Relaxed crystal structures

Y3Hf5N8 (R-3m), relaxed in r2SCAN:
{"group": "R-3m", "cell": {"a": 6.55, "c": 16.169}, "sites": [["Y", "9d", 0.5, 0, 0.5], ["Hf", "3a", 0, 0, 0], ["Hf", "3b", 0, 0, 0.5], ["Hf", "9e", 0.5, 0, 0], ["N", "6c", 0, 0, 0.2582], ["N", "18h", 0.1616, 0.8384, 0.5885]]}

Y3Zr5N8 (R-3m), relaxed in r2SCAN:
{"group": "R-3m", "cell": {"a": 6.615, "c": 16.293}, "sites": [["Y", "9d", 0.5, 0, 0.5], ["Zr", "3a", 0, 0, 0], ["Zr", "3b", 0, 0, 0.5], ["Zr", "9e", 0.5, 0, 0], ["N", "6c", 0, 0, 0.2564], ["N", "18h", 0.1628, 0.8372, 0.5872]]}
